Relaxed surfaces of Sc3InO2 (Pmmn)

Miller indices refer to the conventional cell with roughly a = 3.5 Å, b = 10.7 Å, c = 5.8 Å. A slab's termination, or an adsorbate's site, needn't be the most stable one. Unless it was free, the lattice is the bulk crystal's, which may come from another functional.

A (131) slab (10 In, 20 O and 30 Sc atoms), relaxed in r2SCAN:
60
Lattice="6.7658 0 0 -1.3088 13.9276 0 0 0 25.9357" pbc="T T F"
In -1.033 11.097 7.482
Sc 2.734 10.669 7.741
Sc 5.392 8.048 7.757
O 3.493 0.964 7.977
O 4.846 6.153 8.171
Sc 0.685 13.545 8.359
O 0.366 7.447 8.457
Sc 3.821 13.908 8.548
O 2.442 12.38 8.632
Sc 3.168 2.565 9.105
Sc -0.158 5.594 9.053
In 0.157 2.466 9.322
Sc 3.689 6.071 9.82
Sc 0.961 8.804 9.854
In 3.953 9.145 10.012
O 0.43 12.993 10.283
O 3.405 4.097 10.407
Sc -1.064 11.591 10.609
O 5.496 5.639 10.728
Sc 2.108 11.831 10.674
O 0.622 10.454 10.995
Sc 1.48 0.687 11.481
Sc 5.147 3.744 11.545
In 5.082 0.571 11.567
Sc 1.982 3.933 11.94
Sc 5.851 7.001 12.199
In 2.156 7.163 12.221
O 5.365 11.131 12.584
O 1.71 2.108 12.902
O 3.747 3.706 13.033
Sc 3.867 9.763 12.974
Sc 0.281 9.979 12.962
O 5.55 8.611 13.351
In 1.993 12.579 13.715
Sc 5.063 12.741 13.737
Sc 3.475 1.881 13.995
Sc 0.31 2.07 14.391
In 0.375 5.243 14.369
Sc 3.977 5.128 14.455
O 3.527 9.288 14.941
O 6.727 0.176 15.207
Sc 2.04 7.912 15.262
Sc 5.213 8.151 15.327
O 2.052 1.717 15.529
O 3.718 6.749 15.652
In 0.195 10.598 15.923
Sc 3.187 10.939 16.082
Sc 0.46 13.671 16.116
In 5.3 3.349 16.613
Sc 2.289 3.25 16.831
Sc 5.615 0.221 16.883
O 1.706 7.362 17.304
Sc 0.327 5.834 17.388
O 3.782 12.296 17.479
Sc 3.463 6.197 17.576
O -0.698 13.59 17.764
O 1.964 4.851 17.959
Sc 1.414 9.073 18.194
Sc 5.522 11.695 18.179
In 5.182 8.646 18.454

A (021) slab (6 In, 12 O and 18 Sc atoms), relaxed in r2SCAN:
36
Lattice="3.5082 0 0 0 15.7121 0 0 0 25.1461" pbc="T T F"
Sc 0.877 1.98 7.366
O 2.631 6.806 7.515
Sc 0.877 14.055 7.669
Sc 0.877 5.881 7.955
O 0.877 0.338 8.386
In 0.877 10.773 8.429
O 2.631 14.12 8.573
Sc 2.631 8.223 8.963
In 2.631 3.627 9.161
Sc 2.631 0.293 9.546
O 0.877 7.22 9.51
Sc 2.631 12.604 10.003
Sc 0.877 6.269 11.33
Sc 0.877 2.733 11.569
O 2.631 11.401 11.627
Sc 0.877 10.348 11.786
In 0.877 14.878 11.952
O 0.877 4.607 12.488
O 2.631 2.584 12.658
In 2.631 8.026 13.194
Sc 2.631 12.556 13.36
O 0.877 11.503 13.52
Sc 2.631 4.458 13.577
Sc 2.631 0.922 13.816
Sc 0.877 10.299 15.143
Sc 0.877 6.899 15.6
O 2.631 15.683 15.636
In 0.877 3.565 15.985
Sc 0.877 14.68 16.183
O 0.877 8.784 16.573
In 2.631 12.13 16.717
O 2.631 6.853 16.761
Sc 2.631 1.31 17.191
Sc 2.631 8.848 17.477
O 0.877 0.386 17.631
Sc 2.631 5.211 17.781

A (011) slab (8 In, 16 O and 24 Sc atoms), relaxed in r2SCAN:
48
Lattice="3.5082 0 0 0 12.1022 0 0 0 33.9364" pbc="T T F"
O 0.877 9.266 7.647
In 0.877 0.78 7.81
Sc 2.631 10.301 7.825
Sc 0.877 3.98 8.059
O 2.631 3.861 8.935
Sc 0.877 7.833 9.03
O 0.877 5.814 9.153
Sc 2.631 2.031 9.946
Sc 2.631 5.447 10.315
Sc 0.877 11.375 10.861
O 2.631 0.341 11.055
In 2.631 8.777 11.29
In 0.877 3.505 12.275
O 0.877 11.861 12.897
Sc 2.631 0.819 13.054
Sc 0.877 6.907 13.121
O 2.631 6.412 14.104
Sc 0.877 10.216 14.068
Sc 2.631 4.464 14.589
O 0.877 8.298 14.697
Sc 2.631 7.789 15.66
Sc 0.877 1.858 16.01
O 2.631 2.986 15.978
In 2.631 11.435 16.265
In 0.877 6.198 17.671
Sc 2.631 3.673 17.926
O 0.877 2.545 17.958
Sc 0.877 9.845 18.276
O 2.631 9.335 19.24
Sc 0.877 1.067 19.347
O 0.877 11.221 19.833
Sc 2.631 7.417 19.868
Sc 2.631 10.726 20.816
Sc 0.877 4.712 20.883
O 2.631 5.772 21.039
In 2.631 2.026 21.662
In 0.877 8.856 22.646
O 0.877 5.19 22.882
Sc 2.631 6.258 23.075
Sc 0.877 0.085 23.621
Sc 0.877 3.5 23.99
O 2.631 11.819 24.784
Sc 2.631 9.8 24.906
O 0.877 1.67 25.001
Sc 2.631 1.551 25.878
In 2.631 4.751 26.127
Sc 0.877 7.332 26.112
O 2.631 8.368 26.289

A (061) slab (14 In, 28 O and 42 Sc atoms), relaxed in r2SCAN:
84
Lattice="3.5082 0 0 0 36.3026 0 0 0 26.7833" pbc="T T F"
O 0.877 18.839 7.408
Sc 0.877 16.833 7.855
O 2.631 35.502 8
In 0.877 9.195 8.093
O 2.631 5.192 8.323
Sc 2.631 19.379 8.27
Sc 0.877 25.596 8.284
O 2.631 17.295 8.628
Sc 2.631 11.566 8.66
Sc 0.877 34.754 8.74
Sc 2.631 1.047 8.858
Sc 0.877 4.383 8.922
In 2.631 27.743 9.11
Sc 2.631 6.922 9.376
In 0.877 14.113 9.484
Sc 0.877 30.27 9.639
O 0.877 0.28 9.688
Sc 0.877 22.193 9.739
O 0.877 24.311 9.756
O 0.877 6.123 10.126
In 2.631 32.692 10.275
O 2.631 10.93 10.548
Sc 2.631 16.439 10.527
O 2.631 22.58 10.763
Sc 2.631 24.623 10.949
Sc 0.877 10.01 11.227
In 0.877 19.241 11.202
In 2.631 3.203 11.47
O 0.877 29.732 11.54
Sc 0.877 0.835 11.606
Sc 2.631 12.663 11.65
Sc 0.877 27.647 11.797
Sc 0.877 5.789 12.141
O 0.877 11.784 12.352
Sc 2.631 21.448 12.419
O 2.631 16.07 12.529
Sc 2.631 30.221 12.477
Sc 0.877 33.637 12.605
O 2.631 28.15 12.744
O 0.877 35.676 12.974
In 2.631 8.272 13.205
Sc 0.877 15.292 13.283
Sc 2.631 17.898 13.5
In 0.877 24.918 13.579
O 2.631 33.817 13.809
O 0.877 5.04 14.039
Sc 2.631 35.855 14.179
Sc 0.877 2.969 14.307
O 0.877 17.12 14.254
Sc 0.877 11.742 14.364
O 2.631 21.406 14.431
Sc 2.631 27.401 14.642
Sc 2.631 5.543 14.987
Sc 0.877 20.527 15.133
O 2.631 3.458 15.243
Sc 2.631 32.355 15.177
In 0.877 29.987 15.313
In 2.631 13.95 15.581
Sc 2.631 23.18 15.556
Sc 0.877 8.567 15.835
O 0.877 10.61 16.021
O 0.877 22.26 16.236
Sc 0.877 16.751 16.256
In 0.877 0.498 16.509
O 2.631 27.068 16.658
O 2.631 8.879 17.027
Sc 2.631 10.997 17.045
Sc 2.631 2.92 17.144
O 2.631 32.91 17.096
In 2.631 19.077 17.299
Sc 0.877 26.268 17.407
In 0.877 5.447 17.673
Sc 2.631 28.807 17.862
Sc 0.877 32.144 17.926
Sc 2.631 34.739 18.043
Sc 0.877 21.624 18.123
O 0.877 15.895 18.155
Sc 2.631 7.594 18.499
Sc 0.877 13.811 18.513
O 0.877 27.998 18.46
In 2.631 23.995 18.69
O 0.877 33.991 18.783
Sc 2.631 16.357 18.928
O 2.631 14.351 19.375

A (052) slab (14 In, 28 O and 42 Sc atoms), relaxed in r2SCAN with the first 36 atoms held:
84
Lattice="3.5082 0 0 0 35.8985 0 0 0 28.492" pbc="T T F"
Sc 2.631 12.153 12.093
Sc 2.631 16.301 12.136
O 0.877 4.125 12.236
O 2.631 31.066 12.249
In 2.631 7.626 12.356
In 0.877 34.567 12.369
O 2.631 2.171 12.49
O 0.877 11.127 12.477
Sc 0.877 25.892 12.589
Sc 0.877 30.041 12.633
Sc 0.877 22.511 13.11
Sc 2.631 4.064 13.329
Sc 2.631 0.683 13.849
Sc 2.631 32.433 13.806
O 0.877 24.405 13.949
O 2.631 15.448 13.962
In 0.877 18.949 14.082
In 2.631 27.906 14.069
O 2.631 22.451 14.203
O 0.877 31.407 14.19
Sc 0.877 10.274 14.302
Sc 0.877 14.423 14.346
Sc 0.877 6.892 14.823
Sc 2.631 24.344 15.042
Sc 2.631 16.814 15.519
Sc 2.631 20.963 15.563
O 0.877 8.786 15.662
O 2.631 35.728 15.675
In 0.877 3.331 15.795
In 2.631 12.288 15.783
O 2.631 6.832 15.916
O 0.877 15.789 15.903
Sc 0.877 30.554 16.015
Sc 0.877 34.703 16.059
Sc 0.877 27.172 16.536
Sc 2.631 8.726 16.755
Sc 0.877 1.514 8.142
Sc 0.877 33.424 8.103
O 0.877 35.455 8.529
O 2.631 26.067 8.734
O 2.631 33.488 8.986
In 2.631 3.669 9.084
Sc 0.877 21.167 9.15
In 0.877 30.072 9.16
Sc 0.877 25.187 9.25
Sc 0.877 17.72 9.756
Sc 2.631 35.403 9.873
Sc 2.631 27.605 10.063
O 0.877 19.705 10.424
O 2.631 10.725 10.548
Sc 2.631 32.047 10.495
O 2.631 17.785 10.697
In 2.631 23.068 10.655
O 0.877 26.648 10.677
Sc 0.877 5.544 10.845
In 0.877 14.427 10.782
Sc 0.877 9.817 10.942
Sc 0.877 2.181 11.417
Sc 2.631 19.718 11.564
Sc 2.631 5.321 17.204
Sc 2.631 1.023 17.425
O 0.877 29.074 17.448
In 2.631 32.403 17.382
O 2.631 20.22 17.481
In 0.877 23.79 17.486
O 0.877 0.061 17.645
Sc 0.877 14.871 17.683
O 2.631 27.154 17.677
Sc 0.877 19.268 18.105
Sc 0.877 11.47 18.313
Sc 2.631 29.121 18.394
Sc 2.631 21.687 18.901
In 2.631 16.825 19.02
Sc 2.631 25.704 18.965
O 2.631 4.604 19.088
In 0.877 8.099 19.218
O 0.877 13.409 19.158
Sc 0.877 3.643 19.442
O 0.877 20.812 19.425
O 2.631 11.497 19.459
Sc 2.631 13.507 20.084
Sc 2.631 5.935 20.607
Sc 2.631 10.017 20.709
O 0.877 4.987 21.027

A (013) slab (12 In, 24 O and 36 Sc atoms), relaxed in r2SCAN with the first 31 atoms held:
72
Lattice="3.5082 0 0 0 32.41 0 0 0 28.3387" pbc="T T F"
In 2.631 8.488 11.855
Sc 2.631 13.909 11.964
O 2.631 15.924 11.998
Sc 2.631 27.183 12.011
Sc 0.877 11.026 12.278
O 0.877 21.408 12.45
O 2.631 12.035 12.703
Sc 2.631 22.417 12.876
Sc 0.877 6.26 13.142
O 0.877 17.519 13.156
Sc 0.877 19.533 13.19
In 0.877 24.955 13.299
In 2.631 30.439 13.752
Sc 2.631 3.45 13.861
O 2.631 5.465 13.895
Sc 2.631 16.724 13.909
Sc 0.877 0.567 14.175
O 0.877 10.949 14.348
O 2.631 1.576 14.601
Sc 2.631 11.958 14.773
Sc 0.877 28.211 15.04
O 0.877 7.059 15.053
Sc 0.877 9.074 15.088
In 0.877 14.496 15.196
In 2.631 19.98 15.65
Sc 2.631 6.264 15.806
Sc 2.631 25.401 15.758
O 2.631 27.416 15.793
Sc 0.877 22.518 16.073
O 0.877 0.49 16.245
O 2.631 23.527 16.498
Sc 0.877 5.374 7.509
O 2.631 4.796 8.163
In 2.631 29.6 8.324
Sc 0.877 32.075 8.548
Sc 2.631 2.783 8.649
O 2.631 0.778 8.855
O 0.877 6.45 9.246
Sc 0.877 8.395 9.438
Sc 0.877 27.347 9.373
O 2.631 26.416 10.035
Sc 2.631 5.744 10.137
In 2.631 18.98 10.077
Sc 2.631 24.434 10.264
Sc 0.877 21.428 10.405
O 0.877 32.014 10.592
O 2.631 22.508 10.758
Sc 2.631 0.583 11.004
In 0.877 3.263 11.316
Sc 0.877 16.818 11.255
O 0.877 28.014 11.311
Sc 0.877 30.065 11.252
Sc 2.631 1.551 16.643
Sc 0.877 30.979 16.759
In 0.877 4.006 16.938
Sc 0.877 17.464 16.91
O 0.877 29.011 17.018
In 2.631 9.319 17.372
Sc 2.631 14.678 17.743
O 2.631 16.729 17.683
Sc 2.631 28.113 17.709
O 0.877 22.369 18.197
Sc 0.877 11.674 18.297
O 2.631 12.768 18.502
Sc 0.877 20.374 18.452
Sc 2.631 23.45 18.54
O 0.877 18.411 18.833
In 0.877 25.914 18.858
Sc 2.631 17.541 19.552
O 0.877 11.763 20.301
Sc 2.631 12.753 20.56
In 0.877 15.313 20.705

A (032) slab (10 In, 20 O and 30 Sc atoms), relaxed in r2SCAN with the first 24 atoms held:
60
Lattice="3.5082 0 0 0 27.4444 0 0 0 26.192" pbc="T T F"
O 2.631 0.077 10.993
O 0.877 20.646 10.976
Sc 0.877 26.433 11.109
Sc 2.631 16.911 11.679
Sc 0.877 7.129 11.932
In 0.877 3.437 11.984
Sc 2.631 20.315 12.02
In 2.631 24.007 11.967
Sc 0.877 10.533 12.272
Sc 2.631 1.011 12.842
O 2.631 6.798 12.975
O 0.877 27.367 12.958
O 0.877 8.754 13.217
O 2.631 15.629 13.234
Sc 0.877 14.54 13.35
Sc 2.631 5.018 13.92
In 2.631 12.114 14.208
In 0.877 18.989 14.225
Sc 0.877 22.681 14.172
Sc 2.631 8.422 14.26
Sc 0.877 26.085 14.512
Sc 2.631 16.563 15.083
O 0.877 15.474 15.199
O 2.631 22.349 15.216
Sc 0.877 3.299 7.51
Sc 0.877 6.831 7.73
In 0.877 27.299 7.724
O 2.631 3.183 8.432
O 0.877 23.721 8.442
Sc 2.631 24.726 8.437
O 0.877 5.1 8.593
O 2.631 11.627 8.561
Sc 0.877 10.653 8.85
Sc 2.631 1.436 9.53
Sc 2.631 4.864 9.716
In 2.631 8.258 9.687
Sc 0.877 18.917 9.772
In 0.877 15.365 9.926
Sc 0.877 22.449 9.993
Sc 2.631 12.797 10.22
O 0.877 11.721 10.595
O 2.631 18.72 10.663
O 0.877 24.276 15.529
O 2.631 3.831 15.597
Sc 0.877 2.754 15.972
Sc 2.631 20.547 16.199
In 2.631 0.187 16.266
Sc 2.631 24.079 16.42
In 0.877 7.293 16.505
Sc 0.877 10.687 16.476
Sc 0.877 14.115 16.662
Sc 2.631 4.899 17.342
O 0.877 3.925 17.631
O 2.631 10.451 17.599
O 2.631 19.275 17.75
O 0.877 12.369 17.76
Sc 0.877 18.27 17.755
Sc 2.631 8.721 18.462
In 2.631 15.697 18.468
Sc 2.631 12.253 18.682

A (031) slab (8 In, 16 O and 24 Sc atoms), relaxed in r2SCAN with the first 19 atoms held:
48
Lattice="3.5082 0 0 0 20.3523 0 0 0 27.4886" pbc="T T F"
O 2.631 6.747 11.566
In 0.877 3.247 11.74
O 2.631 20.101 11.915
Sc 2.631 8.704 12.243
Sc 0.877 19.111 12.384
Sc 0.877 14.974 12.69
Sc 2.631 5.379 13.046
Sc 2.631 1.241 13.352
Sc 0.877 11.648 13.493
O 0.877 0.251 13.821
In 2.631 17.105 13.995
O 0.877 13.606 14.17
O 2.631 11.68 14.588
In 0.877 8.181 14.762
O 2.631 4.682 14.937
Sc 2.631 13.638 15.264
Sc 0.877 3.693 15.406
Sc 0.877 19.907 15.711
Sc 2.631 10.312 16.068
Sc 0.877 1.655 7.645
O 0.877 3.711 7.668
O 2.631 1.954 8.496
Sc 2.631 4.066 8.611
O 2.631 14.933 8.833
In 0.877 18.99 8.974
Sc 0.877 14.091 9.407
Sc 0.877 10.098 9.754
Sc 2.631 16.55 10.074
Sc 2.631 0.824 10.215
Sc 0.877 6.57 10.532
O 0.877 15.636 10.733
O 0.877 8.654 11.037
In 2.631 12.149 11.037
Sc 2.631 6.154 16.442
Sc 0.877 16.566 16.586
O 0.877 5.109 16.888
In 2.631 1.675 17.152
O 0.877 18.568 17.27
O 2.631 16.681 17.72
In 0.877 13.291 17.762
O 2.631 9.739 18.022
Sc 2.631 18.74 18.201
Sc 0.877 4.069 18.579
Sc 0.877 8.811 18.663
Sc 2.631 15.319 19.098
Sc 2.631 11.283 19.344
In 2.631 6.34 19.595
O 0.877 10.434 19.913

A (052) slab (14 In, 28 O and 42 Sc atoms), relaxed in r2SCAN with the first 36 atoms held:
84
Lattice="3.5082 0 0 0 35.8985 0 0 0 27.9715" pbc="T T F"
Sc 0.877 31.834 11.737
Sc 2.631 13.388 11.956
Sc 2.631 5.857 12.433
Sc 2.631 10.006 12.477
O 2.631 24.771 12.589
O 0.877 33.728 12.576
In 2.631 1.331 12.697
In 0.877 28.272 12.709
O 0.877 4.832 12.817
O 2.631 31.774 12.83
Sc 0.877 19.597 12.929
Sc 0.877 23.746 12.973
Sc 0.877 16.216 13.45
Sc 2.631 33.668 13.669
Sc 2.631 26.138 14.146
Sc 2.631 30.286 14.19
O 2.631 9.153 14.302
O 0.877 18.109 14.289
In 0.877 12.654 14.422
In 2.631 21.611 14.41
O 2.631 16.155 14.543
O 0.877 25.112 14.53
Sc 0.877 3.979 14.643
Sc 0.877 8.127 14.686
Sc 0.877 0.597 15.163
Sc 2.631 18.049 15.382
Sc 2.631 10.519 15.859
Sc 2.631 14.668 15.903
O 0.877 2.491 16.002
O 2.631 29.433 16.015
In 2.631 5.993 16.123
In 0.877 32.934 16.136
O 0.877 9.494 16.243
O 2.631 0.537 16.256
Sc 0.877 24.259 16.356
Sc 0.877 28.407 16.399
O 2.631 35.438 7.367
Sc 0.877 30.515 7.78
Sc 0.877 34.544 7.862
In 0.877 3.587 8.032
Sc 0.877 27.044 8.403
Sc 2.631 1.048 8.756
O 0.877 29.046 9.044
O 2.631 19.737 9.067
Sc 2.631 5.758 9.242
O 0.877 0.068 9.312
O 2.631 27.135 9.331
In 2.631 32.421 9.283
Sc 0.877 14.84 9.526
In 0.877 23.721 9.468
Sc 0.877 18.863 9.59
Sc 0.877 11.405 10.106
Sc 2.631 29.072 10.184
Sc 2.631 21.284 10.383
O 2.631 4.573 10.835
O 0.877 13.392 10.809
Sc 2.631 25.67 10.801
In 0.877 8.016 10.868
O 2.631 11.475 11.05
In 2.631 16.759 11.004
O 0.877 20.333 11.01
Sc 0.877 3.493 11.192
Sc 0.877 35.222 11.207
Sc 0.877 20.839 16.924
Sc 2.631 2.566 17.038
Sc 2.631 30.745 17.545
Sc 2.631 34.929 17.496
In 2.631 26.138 17.707
O 2.631 13.881 17.805
In 0.877 17.457 17.835
O 0.877 22.769 17.793
Sc 0.877 8.306 17.862
O 0.877 29.853 17.947
O 2.631 20.844 18.065
Sc 0.877 12.919 18.394
Sc 2.631 22.831 18.734
Sc 0.877 4.928 19.139
Sc 2.631 15.332 19.239
In 2.631 10.382 19.272
Sc 2.631 19.374 19.331
O 0.877 7.018 19.468
O 0.877 14.441 19.746
O 2.631 5.189 20.115
Sc 2.631 7.23 20.342
